Relaxed structures: P-3m1 SrZn2As2(0001) on Fm-3m PbF2(111)

1 cell of SrZn2As2(0001) on 1 of PbF2(111), with [2-1-10] along [10-1]; the film is strained by −0.8% and −0.8% in the plane and +0.6% along its normal. The learned potential PET-MAD placed the film on the substrate, for up to three pairs of terminations. DFT then relaxed up to 6 Å on each side of the interface, with the rest of the substrate held and the rest of the film rigid, and the same atoms of each slab alone.

The interface (8 As, 12 F, 6 Pb, 4 Sr and 8 Zn atoms), relaxed in r2SCAN+rVV10:
38
Lattice="4.1675 0 0 -2.0838 3.6092 0 0 0 60.48" pbc="T T F"
F -0.001 0.006 6.54
Pb 2.077 1.208 7.203
F -0.001 2.412 8.13
F 2.085 1.206 9.665
Pb -0.003 2.409 10.59
F 0 0 11.46
F 0 2.406 13.162
Pb 0 0 14.012
F 2.084 1.203 14.863
F 0 0 16.564
Pb 2.084 1.203 17.415
F 0 2.406 18.266
F 2.084 1.203 19.967
Pb -0.001 2.405 20.824
F -2.082 3.608 21.657
F -0.001 2.402 23.382
Pb 2.081 3.606 24.211
F 2.081 1.201 24.965
Zn 2.083 1.196 27.053
As 2.082 3.602 27.556
Sr -0.002 2.398 29.594
As 2.083 1.194 31.57
Zn 2.084 3.6 32.293
Zn 2.084 1.194 34.162
As 2.084 3.6 34.891
Sr 0 2.397 36.872
As 2.084 1.194 38.854
Zn 2.084 3.6 39.583
Zn 2.084 1.194 41.451
As 2.084 3.6 42.18
Sr 0 2.397 44.162
As 2.084 1.194 46.143
Zn 2.084 3.6 46.872
Zn 2.084 1.194 48.741
As 2.084 3.6 49.47
Sr 0 2.401 51.451
As 2.081 1.194 53.567
Zn 2.083 3.601 53.925

The strained slab of P-3m1 SrZn2As2(0001) alone (8 As, 4 Sr and 8 Zn atoms), relaxed in r2SCAN+rVV10:
20
Lattice="4.1675 0 0 -2.0838 3.6092 0 0 0 40.32" pbc="T T F"
Zn 2.08 1.195 6.753
As 2.079 3.601 7.111
Sr -0.006 2.396 9.231
As 2.082 1.193 11.21
Zn 2.084 3.599 11.934
Zn 2.084 1.193 13.803
As 2.084 3.599 14.532
Sr 0.001 2.396 16.514
As 2.084 1.193 18.495
Zn 2.084 3.599 19.224
Zn 2.084 1.193 21.093
As 2.084 3.599 21.822
Sr 0.001 2.396 23.803
As 2.084 1.193 25.785
Zn 2.084 3.599 26.514
Zn 2.084 1.193 28.382
As 2.084 3.599 29.111
Sr 0.001 2.4 31.092
As 2.082 1.192 33.209
Zn 2.084 3.6 33.567
